Relaxed structures: F-43m BP(111)B on P63/mmc MoSe2(0001)

4 cells of BP(111)B on 4 of MoSe2(0001), with [01-1] along [11-20]; the film is strained by +3.4% and +3.4% in the plane and −0.7% along its normal. The learned potential PET-MAD placed the film on the substrate, for up to three pairs of terminations. DFT then relaxed up to 6 Å on each side of the interface, with the rest of the substrate held and the rest of the film rigid, and the same atoms of each slab alone.

The strained slab of F-43m BP(111)B alone (36 B and 36 P atoms), relaxed in r2SCAN+rVV10:
72
Lattice="6.6199 0 0 -3.31 5.733 0 0 0 36" pbc="T T F"
P 1.539 1.016 6.558
P 4.936 1.015 6.558
P -0.072 3.807 6.559
B 3.238 1.446 7.335
B -0.072 1.946 7.349
B -1.294 5.062 7.336
B 1.151 5.062 7.336
P 3.238 1.958 9.223
P -1.738 4.806 9.223
P 1.595 4.805 9.223
P -0.072 1.945 9.257
B 3.238 0.034 9.866
B 6.548 0.039 9.863
B 1.58 2.899 9.863
B 4.897 2.899 9.863
P 3.239 0.035 11.832
P 6.548 0.035 11.832
P 1.584 2.901 11.832
P 4.893 2.901 11.832
B 1.584 0.99 12.464
B 4.894 0.99 12.464
B -0.071 3.857 12.464
B 3.239 3.857 12.464
P 1.584 0.99 14.426
P 4.894 0.99 14.426
P -0.071 3.857 14.426
P 3.239 3.857 14.426
B -0.071 1.946 15.059
B 3.239 1.946 15.059
B -1.726 4.812 15.059
B 1.584 4.812 15.059
P -0.071 1.946 17.021
P 3.239 1.946 17.021
P -1.726 4.812 17.021
P 1.584 4.812 17.021
B 3.239 0.035 17.653
B 6.549 0.035 17.653
B 1.584 2.901 17.653
B 4.894 2.901 17.653
P 3.239 0.035 19.615
P 6.548 0.035 19.615
P 1.584 2.901 19.615
P 4.893 2.901 19.615
B 1.584 0.99 20.248
B 4.894 0.99 20.248
B -0.071 3.857 20.248
B 3.239 3.857 20.248
P 1.584 0.99 22.21
P 4.894 0.99 22.21
P -0.071 3.857 22.21
P 3.239 3.857 22.21
B -0.071 1.946 22.842
B 3.239 1.946 22.842
B -1.726 4.812 22.842
B 1.584 4.812 22.842
P -0.072 1.971 24.799
P -1.706 4.807 24.796
P 1.568 4.805 24.799
P 3.241 1.95 24.857
B 6.551 0.038 25.216
B 3.241 0.042 25.497
B 1.588 2.903 25.497
B 4.892 2.906 25.497
P 6.549 0.042 27.078
P 3.237 0.042 27.595
P 1.583 2.909 27.596
P 4.894 2.909 27.597
B -0.073 3.863 27.796
B 1.397 0.89 28.051
B 5.08 0.889 28.051
B 3.238 4.08 28.057
P 6.549 0.042 29.455

The interface (36 B, 16 Mo, 36 P and 32 Se atoms), relaxed in r2SCAN+rVV10:
120
Lattice="6.6199 0 0 -3.31 5.733 0 0 0 60.48" pbc="T T F"
Se 1.66 0.955 6.844
Se 4.97 0.955 6.844
Se 0.005 3.822 6.844
Se 3.315 3.822 6.844
Mo 0.003 1.91 8.498
Mo 3.313 1.91 8.498
Mo -1.652 4.777 8.498
Mo 1.658 4.777 8.498
Se 1.657 0.954 10.147
Se 4.967 0.954 10.147
Se 0.002 3.821 10.147
Se 3.312 3.821 10.147
Se 0 1.911 13.432
Se 3.31 1.911 13.432
Se -1.655 4.777 13.432
Se 1.655 4.777 13.432
Mo 1.655 0.956 15.092
Mo 4.965 0.956 15.092
Mo 0 3.822 15.092
Mo 3.31 3.822 15.092
Se 0 1.911 16.751
Se 3.31 1.911 16.751
Se -1.655 4.777 16.751
Se 1.655 4.777 16.751
Se 1.655 0.956 19.995
Se 4.965 0.956 19.995
Se 0 3.822 19.995
Se 3.31 3.822 19.995
Mo 0 1.911 21.654
Mo 3.31 1.911 21.654
Mo -1.655 4.777 21.654
Mo 1.655 4.777 21.654
Se 1.655 0.956 23.314
Se 4.965 0.956 23.314
Se 0 3.822 23.314
Se 3.31 3.822 23.314
Se 0.011 1.907 26.593
Se 3.321 1.899 26.566
Se -1.635 4.759 26.594
Se 1.658 4.76 26.593
Mo 1.682 0.952 28.234
Mo 4.957 0.953 28.235
Mo 0.011 3.809 28.223
Mo 3.32 3.79 28.234
Se 3.32 1.899 29.93
Se 0.01 1.826 30.018
Se -1.708 4.802 30.024
Se 1.727 4.801 30.02
B 0.005 3.812 30.661
P 1.65 0.93 32.622
P 4.989 0.93 32.622
P 0.011 3.806 32.633
P 3.32 3.823 32.622
B 3.321 0.004 33.221
B 1.684 2.839 33.22
B 4.958 2.839 33.22
B -3.299 5.716 33.246
P -1.643 2.853 35.201
P 1.659 2.853 35.201
P 0.008 5.713 35.201
P 3.318 5.718 35.214
B 0.008 1.894 35.84
B 3.318 1.895 35.827
B -1.647 4.762 35.84
B 1.665 4.761 35.84
P 0.007 1.895 37.804
P 3.317 1.895 37.804
P -1.647 4.762 37.804
P 1.662 4.762 37.804
B 1.663 0.939 38.436
B 4.973 0.939 38.436
B 0.008 3.806 38.436
B 3.318 3.806 38.436
P 1.662 0.94 40.398
P 4.972 0.94 40.398
P 0.007 3.807 40.398
P 3.317 3.807 40.398
B 1.663 2.85 41.031
B 4.973 2.85 41.031
B 0.008 5.717 41.031
B 3.318 5.717 41.031
P 1.662 2.851 42.993
P 4.972 2.851 42.993
P 0.007 5.718 42.993
P 3.317 5.718 42.993
B 0.008 1.895 43.625
B 3.318 1.895 43.625
B -1.647 4.761 43.625
B 1.663 4.761 43.625
P 0.007 1.895 45.587
P 3.317 1.895 45.587
P -1.647 4.762 45.587
P 1.662 4.762 45.587
B 1.663 0.939 46.22
B 4.973 0.939 46.22
B 0.008 3.806 46.22
B 3.318 3.806 46.22
P 1.662 0.94 48.182
P 4.972 0.94 48.182
P 0.007 3.807 48.182
P 3.317 3.807 48.182
B 1.663 2.85 48.814
B 4.973 2.85 48.814
B 0.008 5.717 48.814
B 3.318 5.717 48.814
P 1.671 2.855 50.778
P 4.97 2.854 50.778
P -3.298 5.713 50.777
P 0.011 5.718 50.779
B 0.012 1.897 51.368
B 3.321 1.901 51.419
B -1.649 4.759 51.416
B 1.672 4.76 51.417
P 0.009 1.901 53.405
P 3.319 1.939 53.465
P -1.673 4.751 53.459
P 1.693 4.752 53.462
B 1.728 0.911 53.623
B 4.911 0.911 53.623
B 0.01 3.885 53.621

The strained slab of F-43m BP(111)B alone (36 B and 36 P atoms), relaxed in r2SCAN+rVV10:
72
Lattice="6.6199 0 0 -3.31 5.733 0 0 0 35.84" pbc="T T F"
B 0.013 5.71 7.011
P 3.324 3.799 7.572
P 1.737 0.892 7.786
P 4.91 0.892 7.784
P 0.013 3.878 7.786
B 1.747 2.888 8.343
B 4.9 2.888 8.343
B 3.323 5.619 8.344
B 0.014 5.71 8.726
P -1.639 2.84 10.355
P 1.666 2.84 10.355
P -3.296 5.711 10.357
P 0.014 5.708 10.561
B 0.014 1.886 11.02
B 3.324 1.908 11.049
B -1.661 4.74 11.049
B 1.688 4.74 11.049
P 0.015 1.885 13.009
P 3.324 1.885 13.009
P -1.64 4.752 13.009
P 1.67 4.752 13.009
B 1.67 0.929 13.642
B 4.98 0.929 13.642
B 0.015 3.796 13.642
B 3.325 3.796 13.642
P 1.67 0.93 15.604
P 4.979 0.93 15.604
P 0.015 3.796 15.604
P 3.325 3.796 15.604
B -1.64 2.84 16.236
B 1.67 2.84 16.236
B -3.295 5.707 16.236
B 0.015 5.707 16.236
P -1.64 2.841 18.198
P 1.67 2.841 18.198
P -3.295 5.707 18.198
P 0.015 5.707 18.198
B 0.015 1.885 18.831
B 3.325 1.885 18.831
B -1.64 4.751 18.831
B 1.67 4.751 18.831
P 0.015 1.885 20.793
P 3.324 1.885 20.793
P -1.64 4.752 20.793
P 1.67 4.752 20.793
B 1.67 0.929 21.425
B 4.98 0.929 21.425
B 0.015 3.796 21.425
B 3.325 3.796 21.425
P 1.67 0.93 23.387
P 4.979 0.93 23.387
P 0.015 3.796 23.387
P 3.325 3.796 23.387
B -1.64 2.84 24.02
B 1.67 2.84 24.02
B -3.295 5.707 24.02
B 0.015 5.707 24.02
P 1.678 2.845 25.983
P 4.978 2.844 25.983
P -3.291 5.702 25.982
P 0.018 5.708 25.985
B 0.019 1.886 26.574
B 3.328 1.891 26.625
B -1.641 4.749 26.622
B 1.679 4.75 26.623
P 0.016 1.891 28.61
P 3.327 1.929 28.671
P -1.666 4.741 28.665
P 1.701 4.742 28.668
B 1.735 0.901 28.829
B 4.918 0.9 28.828
B 0.017 3.874 28.826
